Relaxed structures: P63/mmc CuAlO2(11-20) on P3121 GeO2(10-10)

1 cell of CuAlO2(11-20) on 2 of GeO2(10-10), with [1-100] along [1-210]; the film is strained by +0.4% and +0.0% in the plane and −0.1% along its normal. The learned potential PET-MAD placed the film on the substrate, for up to three pairs of terminations. DFT then relaxed up to 6 Å on each side of the interface, with the rest of the substrate held and the rest of the film rigid, and the same atoms of each slab alone.

The interface (26 Al, 26 Cu, 30 Ge and 112 O atoms), relaxed in r2SCAN+rVV10:
194
Lattice="4.9275 0 0 0 11.3015 0 0 0 51.2" pbc="T T F"
O 3.991 3.279 6.62
O 3.991 8.929 6.62
O 3.441 0.476 6.655
O 3.441 6.126 6.655
Ge 3.369 4.616 7.543
Ge 3.369 10.267 7.543
Ge 4.143 1.817 7.557
Ge 4.143 7.468 7.557
O 0.864 1.375 7.906
O 0.864 7.026 7.906
O 1.721 4.321 8.035
O 1.721 9.972 8.035
Ge 0.915 5.577 8.921
Ge 0.915 11.227 8.921
O 3.461 2.227 9.096
O 4.221 4.967 9.076
O 3.461 7.878 9.096
O 4.221 10.618 9.076
O 1.617 0.401 10.427
O 1.617 6.052 10.427
Ge 2.655 1.804 10.578
Ge 2.655 7.455 10.578
O 1.708 3.222 10.925
O 1.708 8.873 10.925
O 3.76 1.395 11.88
O 3.76 7.046 11.88
O 4.369 4.255 12.232
O 4.369 9.906 12.232
Ge 1.1 3.767 12.466
Ge 1.1 9.418 12.466
Ge 3.564 0 12.923
Ge 3.564 5.651 12.923
O 1.905 5.162 13.157
O 1.905 10.813 13.157
O 1.296 2.372 13.509
O 1.296 8.023 13.509
O 4.19 0.488 14.476
O 4.19 6.139 14.476
Ge 0.264 1.884 14.828
Ge 0.264 7.534 14.828
O 4.19 3.279 15.18
O 4.19 8.93 15.18
O 1.296 1.395 16.147
O 1.296 7.046 16.147
O 1.905 4.255 16.499
O 1.905 9.906 16.499
Ge 3.564 3.767 16.733
Ge 3.564 9.418 16.733
Ge 1.1 0 17.19
Ge 1.1 5.651 17.19
O 4.369 5.162 17.424
O 4.369 10.813 17.424
O 3.76 2.372 17.776
O 3.76 8.023 17.776
O 1.726 0.488 18.744
O 1.726 6.139 18.744
Ge 2.727 1.884 19.095
Ge 2.727 7.534 19.095
O 1.726 3.279 19.447
O 1.726 8.93 19.447
O 3.76 1.395 20.415
O 3.76 7.046 20.415
O 4.369 4.255 20.767
O 4.369 9.906 20.767
Ge 1.1 3.767 21.001
Ge 1.1 9.418 21.001
Ge 3.545 5.637 21.437
Ge 3.568 0.01 21.459
O 1.885 5.176 21.661
O 1.922 10.787 21.719
O 1.353 2.347 22.017
O 1.207 8.034 22.048
O 4.149 0.596 22.996
O 4.157 6.069 23.002
Ge 0.152 7.499 23.325
Ge 0.355 1.885 23.375
O 3.926 8.788 23.656
O 4.593 3.435 23.808
O 1.323 7.092 24.53
O 1.301 1.069 24.624
O 2.467 4.583 25.165
Ge 3.128 9.054 25.186
O 1.462 9.609 25.216
Ge 4.075 3.895 25.426
Ge 0.646 11.104 25.618
O 3.861 10.606 25.693
Ge 1.688 6.044 25.878
O 3.224 7.541 26.104
O 4.918 5.33 26.201
O 4.426 2.415 26.263
O 0.571 0.075 27.414
Al 4.056 6.663 27.505
O 0.7 7.564 27.514
Al 3.911 1.338 27.585
O 2.403 5.669 27.553
O 2.282 2.016 27.676
Cu 2.287 3.815 27.782
Cu 0.613 9.418 27.795
O 3.141 0.035 28.869
Al 1.506 1.016 28.918
Al 1.517 6.684 28.932
O 3.166 7.617 28.945
O 4.806 1.97 29.036
O 4.809 5.681 28.953
Cu 3.149 9.48 28.957
Cu 4.814 3.833 29.072
O 2.332 5.665 30.343
O 0.681 11.296 30.322
Al 3.955 0.946 30.369
O 2.329 1.915 30.412
Cu 2.33 3.79 30.391
Al 3.974 6.622 30.359
O 0.69 7.592 30.384
Cu 0.687 9.445 30.378
Al 1.501 0.947 31.779
O 4.787 1.898 31.797
Cu 4.787 3.767 31.787
O 4.792 5.633 31.775
Al 1.509 6.593 31.778
O 3.15 7.561 31.791
Cu 3.145 9.415 31.792
O 3.144 11.268 31.775
Al 3.969 0.936 33.198
O 2.329 1.904 33.198
Cu 2.328 3.761 33.198
O 2.327 5.619 33.198
Al 3.972 6.586 33.198
O 0.687 7.554 33.197
Cu 0.686 9.412 33.198
O 0.685 11.27 33.2
Al 1.506 0.936 34.614
O 4.793 1.904 34.614
Cu 4.791 3.761 34.614
O 4.791 5.619 34.614
Al 1.508 6.586 34.614
O 3.15 7.554 34.613
Cu 3.15 9.412 34.614
O 3.148 11.27 34.615
Al 3.969 0.936 36.03
O 2.329 1.904 36.03
Cu 2.328 3.761 36.03
O 2.327 5.619 36.03
Al 3.972 6.586 36.029
O 0.687 7.554 36.028
Cu 0.686 9.412 36.03
O 0.685 11.27 36.031
Al 1.506 0.936 37.446
O 4.793 1.904 37.445
Cu 4.791 3.761 37.446
O 4.791 5.619 37.446
Al 1.508 6.586 37.445
O 3.15 7.554 37.444
Cu 3.15 9.412 37.446
O 3.148 11.27 37.447
Al 3.969 0.936 38.861
O 2.329 1.904 38.861
Cu 2.328 3.761 38.861
O 2.327 5.619 38.861
Al 3.972 6.586 38.861
O 0.687 7.554 38.86
Cu 0.686 9.412 38.861
O 0.685 11.27 38.862
Al 1.505 0.937 40.303
O 4.795 1.902 40.269
Cu 4.796 3.761 40.269
O 4.795 5.62 40.268
Al 1.507 6.587 40.302
O 3.147 7.553 40.267
Cu 3.147 9.412 40.269
O 3.145 11.272 40.269
Al 3.97 6.587 41.65
Al 3.97 0.936 41.65
O 2.342 1.895 41.717
Cu 2.345 3.761 41.706
O 2.341 5.627 41.715
O 0.672 7.545 41.716
Cu 0.67 9.412 41.706
O 0.671 11.278 41.716
Cu 4.825 3.76 43.041
Cu 3.114 9.411 43.04
O 4.849 1.923 43.094
O 4.849 5.597 43.091
O 3.093 7.574 43.093
O 3.092 11.248 43.091
Al 1.506 0.935 43.249
Al 1.507 6.586 43.248
Al 3.969 0.933 44.323
Al 3.97 6.583 44.323
Cu 2.538 3.757 44.512
Cu 0.478 9.408 44.509
O 2.516 1.891 44.583
O 2.517 5.623 44.576
O 0.496 7.543 44.578
O 0.495 11.275 44.575

The strained slab of P63/mmc CuAlO2(11-20) alone (26 Al, 26 Cu and 52 O atoms), relaxed in r2SCAN+rVV10:
104
Lattice="4.9275 0 0 0 11.3015 0 0 0 30.24" pbc="T T F"
O 2.449 1.834 6.572
O 2.449 5.571 6.573
O 0.426 7.485 6.572
O 0.426 11.222 6.574
Cu 2.456 3.703 6.654
Cu 0.419 9.353 6.654
Al 3.901 0.877 6.832
Al 3.901 6.528 6.831
Al 1.437 0.878 7.905
Al 1.437 6.529 7.905
O 4.777 1.864 8.064
Cu 4.756 3.703 8.125
O 4.777 5.543 8.065
O 3.025 7.515 8.064
Cu 3.047 9.354 8.125
O 3.025 11.194 8.065
O 2.272 1.839 9.433
Cu 2.275 3.704 9.439
O 2.272 5.569 9.433
O 0.604 7.489 9.432
Cu 0.599 9.355 9.439
O 0.603 11.22 9.433
Al 3.901 0.879 9.499
Al 3.901 6.529 9.498
Al 1.437 0.88 10.849
Al 1.438 6.53 10.848
O 4.726 1.845 10.879
Cu 4.726 3.705 10.888
O 4.726 5.565 10.879
O 3.076 7.495 10.878
Cu 3.077 9.355 10.888
O 3.075 11.216 10.88
Al 3.9 0.881 12.288
O 2.26 1.848 12.287
Cu 2.258 3.705 12.287
O 2.257 5.563 12.288
Al 3.902 6.531 12.287
O 0.617 7.498 12.286
Cu 0.617 9.356 12.287
O 0.615 11.214 12.289
Al 1.436 0.881 13.703
O 4.723 1.848 13.703
Cu 4.722 3.705 13.703
O 4.721 5.563 13.703
Al 1.438 6.531 13.703
O 3.081 7.498 13.702
Cu 3.08 9.356 13.703
O 3.079 11.214 13.704
Al 3.9 0.881 15.119
O 2.26 1.848 15.119
Cu 2.258 3.705 15.119
O 2.257 5.563 15.119
Al 3.902 6.531 15.119
O 0.617 7.498 15.117
Cu 0.617 9.356 15.119
O 0.615 11.214 15.12
Al 1.436 0.881 16.535
O 4.723 1.848 16.534
Cu 4.722 3.705 16.535
O 4.721 5.563 16.535
Al 1.438 6.531 16.534
O 3.081 7.498 16.533
Cu 3.08 9.356 16.535
O 3.079 11.214 16.536
O 0.617 7.498 17.949
Al 3.9 0.881 17.95
O 2.26 1.848 17.95
Cu 2.258 3.705 17.95
O 2.257 5.563 17.95
Al 3.902 6.531 17.95
Cu 0.617 9.356 17.95
O 0.615 11.214 17.951
Al 1.436 0.882 19.392
O 4.726 1.846 19.358
Cu 4.727 3.706 19.359
O 4.725 5.564 19.357
Al 1.437 6.531 19.391
O 3.077 7.497 19.356
Cu 3.078 9.357 19.358
O 3.076 11.216 19.358
Al 3.9 0.881 20.739
Al 3.9 6.531 20.739
O 2.273 1.84 20.806
Cu 2.275 3.705 20.795
O 2.272 5.571 20.804
O 0.602 7.49 20.805
Cu 0.601 9.356 20.796
O 0.601 11.223 20.805
Cu 4.756 3.705 22.13
Cu 3.045 9.355 22.129
O 4.78 1.868 22.183
O 4.779 5.542 22.18
O 3.023 7.518 22.182
O 3.023 11.192 22.18
Al 1.437 0.879 22.338
Al 1.438 6.53 22.337
Al 3.9 0.878 23.412
Al 3.9 6.527 23.412
Cu 2.468 3.701 23.601
Cu 0.409 9.352 23.598
O 2.447 1.835 23.672
O 2.447 5.567 23.665
O 0.426 7.487 23.667
O 0.426 11.219 23.664

The interface (26 Al, 26 Cu, 30 Ge and 112 O atoms), relaxed in r2SCAN+rVV10:
194
Lattice="4.9275 0 0 0 11.3015 0 0 0 51.84" pbc="T T F"
O 1.282 1.756 6.524
O 1.282 7.407 6.524
O 1.879 4.441 6.928
O 1.879 10.092 6.928
Ge 1.12 0.377 7.404
Ge 1.12 6.028 7.404
Ge 3.36 4.082 7.665
Ge 3.36 9.733 7.665
O 4.401 5.41 7.778
O 4.401 11.06 7.778
O 3.791 2.586 8.357
O 3.791 8.236 8.357
O 1.827 0.457 9.081
O 1.827 6.108 9.081
Ge 2.71 1.862 9.575
Ge 2.71 7.513 9.575
O 1.727 3.269 9.94
O 1.727 8.92 9.94
O 3.753 1.383 10.885
O 3.753 7.033 10.885
O 4.374 4.265 11.242
O 4.374 9.915 11.242
Ge 1.099 3.767 11.491
Ge 1.099 9.418 11.491
Ge 3.564 0 11.941
Ge 3.564 5.651 11.941
O 1.905 5.162 12.175
O 1.905 10.813 12.175
O 1.296 2.372 12.527
O 1.296 8.023 12.527
O 4.19 0.488 13.494
O 4.19 6.139 13.494
Ge 0.264 1.884 13.846
Ge 0.264 7.534 13.846
O 4.19 3.279 14.198
O 4.19 8.93 14.198
O 1.296 1.395 15.165
O 1.296 7.046 15.165
O 1.905 4.255 15.517
O 1.905 9.906 15.517
Ge 3.564 3.767 15.751
Ge 3.564 9.418 15.751
Ge 1.1 0 16.208
Ge 1.1 5.651 16.208
O 4.369 5.162 16.442
O 4.369 10.813 16.442
O 3.76 2.372 16.794
O 3.76 8.023 16.794
O 1.726 0.488 17.762
O 1.726 6.139 17.762
Ge 2.727 1.884 18.113
Ge 2.727 7.534 18.113
O 1.726 3.279 18.465
O 1.726 8.93 18.465
O 3.76 1.395 19.433
O 3.76 7.046 19.433
O 4.369 4.255 19.784
O 4.369 9.906 19.784
Ge 1.1 3.767 20.019
Ge 1.1 9.418 20.019
Ge 3.564 0 20.475
Ge 3.564 5.651 20.475
O 1.905 5.162 20.709
O 1.905 10.813 20.709
O 1.296 2.372 21.061
O 1.296 8.023 21.061
O 4.194 0.497 22.019
O 4.217 6.12 22.017
Ge 0.243 1.91 22.365
Ge 0.271 7.521 22.391
O 4.136 8.888 22.679
O 4.173 3.268 22.779
O 1.225 1.445 23.721
O 1.262 7.074 23.752
O 1.945 4.304 23.923
O 1.8 9.937 23.863
Ge 3.444 9.443 24.171
Ge 3.571 3.817 24.32
Ge 0.992 11.273 24.633
Ge 1.165 5.625 24.756
O 4.415 5.21 24.941
O 4.254 10.836 24.854
O 3.522 8.164 25.328
O 3.487 2.477 25.466
O 1.637 0.456 26.181
O 2.078 5.918 26.23
Ge 2.114 2.14 26.469
O 0.857 3.303 26.616
Ge 2.481 7.61 26.59
O 0.88 8.229 26.682
O 3.555 7.639 28.1
O 2.142 1.929 28.278
Al 0.383 3.154 28.317
Al 0.414 8.652 28.311
O 3.752 3.975 28.357
Cu 3.731 5.777 28.384
Cu 2.03 0.104 28.547
O 1.924 9.635 28.485
O 4.575 1.974 29.601
Al 2.937 2.969 29.642
O 1.162 7.59 29.65
O 4.429 9.52 29.647
Cu 4.503 0.104 29.692
O 1.298 3.908 29.693
Cu 1.226 5.753 29.744
Al 2.789 8.627 29.675
O 3.646 7.589 31.048
Cu 2.037 0.073 31.12
O 2.081 1.946 31.062
Al 0.439 2.882 31.095
O 3.733 3.855 31.123
Cu 3.692 5.721 31.087
Al 0.363 8.539 31.104
O 1.994 9.499 31.159
Cu 4.502 0.044 32.505
O 4.522 1.904 32.495
Al 2.879 2.874 32.505
O 1.236 3.835 32.519
Cu 1.214 5.692 32.521
O 1.197 7.548 32.505
Al 2.842 8.518 32.514
O 4.483 9.483 32.513
Cu 2.041 0.039 33.926
O 2.039 1.897 33.928
Al 0.396 2.865 33.927
O 3.684 3.833 33.926
Cu 3.682 5.69 33.926
O 3.681 7.547 33.926
Al 0.399 8.515 33.926
O 2.041 9.482 33.925
Cu 4.504 0.039 35.342
O 4.503 1.897 35.343
Al 2.86 2.865 35.342
O 1.22 3.833 35.342
Cu 1.218 5.69 35.342
O 1.218 7.547 35.342
Al 2.862 8.515 35.342
O 4.505 9.482 35.341
Cu 2.041 0.039 36.758
O 2.039 1.897 36.759
Al 0.396 2.865 36.758
O 3.684 3.833 36.758
Cu 3.682 5.69 36.758
O 3.681 7.547 36.758
Al 0.399 8.515 36.758
O 2.041 9.482 36.756
Cu 4.504 0.039 38.174
O 4.503 1.897 38.175
Al 2.86 2.865 38.174
O 1.22 3.833 38.173
Cu 1.218 5.69 38.174
O 1.218 7.547 38.174
Al 2.862 8.515 38.173
O 4.505 9.482 38.172
Cu 2.041 0.039 39.589
O 2.039 1.897 39.591
Al 0.396 2.865 39.589
O 3.684 3.833 39.589
Cu 3.682 5.69 39.589
O 3.681 7.547 39.589
Al 0.399 8.515 39.589
O 2.041 9.482 39.588
Cu 4.502 0.039 40.997
O 4.5 1.899 40.997
Al 2.86 2.866 41.031
O 1.222 3.831 40.997
Cu 1.223 5.69 40.998
O 1.222 7.548 40.996
Al 2.861 8.515 41.03
O 4.501 9.481 40.995
Cu 2.024 0.039 42.434
O 2.025 1.905 42.444
Al 0.396 2.865 42.378
O 3.697 3.824 42.445
Cu 3.699 5.69 42.434
O 3.696 7.555 42.443
Al 0.397 8.515 42.378
O 2.026 9.474 42.444
Cu 4.469 0.038 43.769
O 4.447 1.875 43.819
O 1.276 3.852 43.822
Cu 1.252 5.689 43.769
O 1.276 7.526 43.819
O 4.447 9.502 43.821
Al 2.861 2.863 43.977
Al 2.861 8.514 43.976
Al 0.396 2.862 45.051
Al 0.397 8.511 45.051
Cu 1.833 0.035 45.237
Cu 3.892 5.685 45.24
O 1.85 1.902 45.303
O 3.871 3.819 45.311
O 3.871 7.551 45.304
O 1.85 9.471 45.306
